Relaxed structures: C2/m TaSb2(20-1) on F-43m CdSe(110)

5 cells of TaSb2(20-1) on 5 of CdSe(110), with [1-12] along [1-1-2]; the film is strained by +1.1% and −1.7% in the plane and +0.4% along its normal. The learned potential PET-MAD placed the film on the substrate, for up to three pairs of terminations. DFT then relaxed up to 6 Å on each side of the interface, with the rest of the substrate held and the rest of the film rigid, and the same atoms of each slab alone.

The interface (55 Cd, 60 Sb, 55 Se and 30 Ta atoms), relaxed in r2SCAN+rVV10:
200
Lattice="4.3211 6.1109 0 -12.9632 12.2218 0 0 0 50.4" pbc="T T F"
Se -6.476 7.804 6.586
Se -2.155 7.804 6.586
Se 2.166 7.804 6.586
Se -10.797 13.915 6.586
Se -6.476 13.915 6.586
Cd 0.005 0.479 7.318
Cd -4.316 6.59 7.318
Cd 0.005 6.59 7.318
Cd -8.637 12.701 7.318
Cd -4.316 12.701 7.318
Cd -2.156 3.071 8.811
Cd 2.165 3.071 8.811
Cd -6.477 9.182 8.811
Cd -2.156 9.182 8.811
Cd -6.477 15.293 8.811
Se -4.318 4.598 8.98
Se 0.004 4.598 8.98
Se -8.639 10.708 8.98
Se -4.318 10.708 8.98
Se -8.639 16.819 8.98
Se -6.477 7.685 11.048
Se -2.156 7.685 11.048
Se 2.165 7.685 11.048
Se -10.798 13.796 11.048
Se -6.477 13.796 11.048
Cd 0.005 0.041 11.137
Cd -4.316 6.152 11.137
Cd 0.005 6.152 11.137
Cd -8.637 12.262 11.137
Cd -4.316 12.263 11.137
Cd -2.16 3.056 13.243
Cd 2.16 3.055 13.243
Se -4.321 4.583 13.243
Se 0 4.583 13.243
Cd -6.482 9.166 13.243
Cd -2.16 9.166 13.243
Se -8.642 10.694 13.243
Se -4.321 10.694 13.243
Cd -6.482 15.277 13.243
Se -8.642 16.805 13.243
Cd 0 0 15.403
Cd -4.321 6.111 15.403
Cd 0 6.111 15.403
Se -6.482 7.639 15.403
Se -2.16 7.639 15.403
Se 2.161 7.639 15.403
Cd -8.642 12.222 15.403
Cd -4.321 12.222 15.403
Se -10.803 13.75 15.403
Se -6.482 13.749 15.403
Cd -2.16 3.056 17.564
Cd 2.16 3.055 17.564
Se -4.321 4.583 17.564
Se 0 4.583 17.564
Cd -6.482 9.166 17.564
Cd -2.16 9.166 17.564
Se -8.642 10.694 17.564
Se -4.321 10.694 17.564
Cd -6.482 15.277 17.564
Se -8.642 16.805 17.564
Cd 0 0 19.724
Cd -4.321 6.111 19.724
Cd 0 6.111 19.724
Se -6.482 7.639 19.724
Se -2.16 7.639 19.724
Se 2.161 7.639 19.724
Cd -8.642 12.222 19.724
Cd -4.321 12.222 19.724
Se -10.803 13.75 19.724
Se -6.482 13.749 19.724
Cd -2.16 3.056 21.885
Cd 2.16 3.055 21.885
Se -4.321 4.583 21.885
Se 0 4.583 21.885
Cd -6.482 9.166 21.885
Cd -2.16 9.166 21.885
Se -8.642 10.694 21.885
Se -4.321 10.694 21.885
Cd -6.482 15.277 21.885
Se -8.642 16.805 21.885
Cd 4.186 6.229 23.95
Se -6.479 13.645 23.897
Se -6.348 7.644 24.005
Cd -4.216 12.292 23.97
Cd -8.786 12.352 23.952
Cd -4.208 6.067 24.051
Cd 0.085 6.11 24.057
Se -2.112 7.649 24.087
Se 2.105 7.812 24.176
Se -10.933 13.823 24.159
Cd -6.392 9.547 25.798
Cd -6.547 15.401 25.839
Se -8.89 16.588 25.841
Se -8.702 10.73 26.023
Se -4.366 4.519 26.195
Se 0.191 4.535 26.219
Cd -2.296 9.236 26.228
Se -4.261 11.001 26.264
Cd -2.071 3.208 26.47
Cd -10.815 14.898 26.714
Cd -4.535 13.105 27.933
Se -7.014 13.933 27.951
Cd -8.683 17.973 27.973
Cd -4.772 6.238 28.117
Cd 0.177 6.258 28.146
Se -6.545 8.226 28.098
Se -2.36 7.458 28.191
Se 2.56 7.701 28.524
Cd -8.212 11.554 28.519
Se -10.664 12.97 28.595
Sb 1.071 3.164 30.6
Sb -2.393 4.291 30.614
Sb -1.465 11.499 30.645
Sb -4.91 12.732 30.712
Sb -8.303 14.009 30.738
Sb -9.017 17.496 30.749
Sb -6.339 8.993 30.843
Sb -9.804 10.268 30.758
Sb 0.461 6.505 30.888
Sb -2.886 7.821 30.877
Ta -1.387 1.763 31.507
Ta -10.88 12.823 31.485
Ta -7.383 11.524 31.624
Ta -0.419 9.089 31.686
Ta -3.911 10.317 31.685
Ta -3.775 5.652 32.741
Ta -7.189 6.876 32.712
Ta -6.326 14.201 32.745
Ta -9.85 15.444 32.713
Ta -0.349 4.411 32.774
Sb -7.358 16.784 33.239
Sb 2.149 5.769 33.305
Sb -4.754 8.206 33.336
Sb -8.233 9.443 33.306
Sb -1.29 6.966 33.357
Sb 0.679 1.889 33.649
Sb -2.756 3.111 33.714
Sb -1.894 10.471 33.736
Sb -5.346 11.687 33.734
Sb -8.829 12.917 33.658
Sb -0.39 4.264 35.695
Sb -3.847 5.486 35.695
Sb -2.983 12.819 35.695
Sb -6.44 14.041 35.695
Sb -9.896 15.264 35.695
Sb 2.469 6.525 36.019
Sb -0.988 7.747 36.019
Sb -4.445 8.969 36.019
Sb -7.902 10.191 36.019
Sb -11.359 11.413 36.019
Ta 0.61 1.743 36.658
Ta -2.847 2.966 36.658
Ta -1.982 10.299 36.658
Ta -5.439 11.521 36.658
Ta -8.896 12.743 36.658
Ta 1.641 4.417 37.81
Ta -1.816 5.639 37.81
Ta -5.273 6.861 37.81
Ta -4.409 14.194 37.81
Ta -7.866 15.417 37.81
Sb 0.644 6.971 38.452
Sb -2.813 8.193 38.452
Sb -6.27 9.415 38.452
Sb -9.727 10.637 38.452
Sb -8.863 17.97 38.452
Sb -0.816 3.12 38.774
Sb -4.273 4.342 38.774
Sb -3.409 11.675 38.774
Sb -6.866 12.897 38.774
Sb -10.322 14.12 38.774
Sb 1.561 4.252 40.715
Sb -1.896 5.474 40.715
Sb -5.352 6.697 40.715
Sb -4.488 14.03 40.715
Sb -7.945 15.252 40.715
Sb 0.115 0.401 41.142
Sb 0.98 7.734 41.142
Sb -2.477 8.956 41.142
Sb -5.934 10.178 41.142
Sb -9.391 11.401 41.142
Ta -0.89 2.96 41.691
Ta -4.347 4.182 41.691
Ta -3.483 11.515 41.691
Ta -6.94 12.737 41.691
Ta -10.397 13.96 41.691
Ta 0.129 5.583 42.757
Ta -3.328 6.805 42.757
Ta -6.785 8.027 42.757
Ta -5.921 15.36 42.757
Ta -9.378 16.582 42.757
Sb 2.601 6.944 43.631
Sb -0.856 8.167 43.631
Sb -4.313 9.389 43.631
Sb -7.77 10.611 43.631
Sb -11.227 11.833 43.631
Sb 1.152 3.16 43.881
Sb -2.305 4.383 43.881
Sb -5.762 5.605 43.881
Sb -4.897 12.938 43.881
Sb -8.354 14.16 43.881

The strained slab of C2/m TaSb2(20-1) alone (60 Sb and 30 Ta atoms), relaxed in r2SCAN+rVV10:
90
Lattice="4.3211 6.1109 0 -12.9632 12.2218 0 0 0 26.88" pbc="T T F"
Sb 1.116 3.118 6.824
Sb -2.34 4.34 6.824
Sb -5.797 5.563 6.824
Sb -4.933 12.896 6.824
Sb -8.39 14.118 6.824
Sb 0.553 6.673 6.979
Sb -2.904 7.895 6.979
Sb -6.36 9.118 6.979
Sb -9.818 10.34 6.979
Sb -8.953 17.673 6.979
Ta -1.303 1.9 7.873
Ta -0.439 9.233 7.873
Ta -3.896 10.455 7.873
Ta -7.353 11.677 7.873
Ta -10.81 12.899 7.873
Ta -0.323 4.491 8.952
Ta -3.779 5.713 8.952
Ta -7.237 6.936 8.952
Ta -6.372 14.269 8.952
Ta -9.829 15.491 8.952
Sb 2.148 5.841 9.453
Sb -1.309 7.064 9.453
Sb -4.766 8.286 9.453
Sb -8.222 9.508 9.453
Sb -7.358 16.841 9.453
Sb 0.698 1.99 9.939
Sb -2.759 3.212 9.939
Sb -1.895 10.546 9.939
Sb -5.351 11.768 9.939
Sb -8.808 12.99 9.939
Sb -0.39 4.34 11.901
Sb -3.847 5.562 11.901
Sb -2.982 12.895 11.901
Sb -6.439 14.117 11.901
Sb -9.896 15.339 11.901
Sb 2.469 6.6 12.225
Sb -0.988 7.822 12.225
Sb -4.445 9.044 12.225
Sb -7.901 10.267 12.225
Sb -11.358 11.489 12.225
Ta 0.611 1.819 12.865
Ta -2.846 3.041 12.865
Ta -1.982 10.374 12.865
Ta -5.439 11.596 12.865
Ta -8.896 12.819 12.865
Ta 1.641 4.492 14.016
Ta -1.816 5.715 14.016
Ta -5.273 6.937 14.016
Ta -4.409 14.27 14.016
Ta -7.865 15.492 14.016
Sb 4.101 5.824 14.658
Sb 0.644 7.046 14.658
Sb -2.813 8.268 14.658
Sb -6.27 9.491 14.658
Sb -9.726 10.713 14.658
Sb -0.816 3.195 14.981
Sb -4.273 4.418 14.981
Sb -3.408 11.751 14.981
Sb -6.865 12.973 14.981
Sb -10.322 14.195 14.981
Sb 1.562 4.328 16.922
Sb -1.895 5.55 16.922
Sb -5.352 6.772 16.922
Sb -4.488 14.105 16.922
Sb -7.945 15.327 16.922
Sb 0.116 0.476 17.348
Sb 0.98 7.809 17.348
Sb -2.477 9.032 17.348
Sb -5.934 10.254 17.348
Sb -9.391 11.476 17.348
Ta -0.89 3.035 17.897
Ta -4.347 4.258 17.897
Ta -3.482 11.591 17.897
Ta -6.939 12.813 17.897
Ta -10.396 14.035 17.897
Ta 0.129 5.658 18.963
Ta -3.328 6.88 18.963
Ta -6.785 8.102 18.963
Ta -5.92 15.436 18.963
Ta -9.377 16.658 18.963
Sb 2.601 7.02 19.837
Sb -0.856 8.242 19.837
Sb -4.312 9.464 19.837
Sb -7.769 10.687 19.837
Sb -11.226 11.909 19.837
Sb 1.153 3.236 20.087
Sb -2.304 4.458 20.087
Sb -5.761 5.68 20.087
Sb -4.897 13.013 20.087
Sb -8.354 14.236 20.087
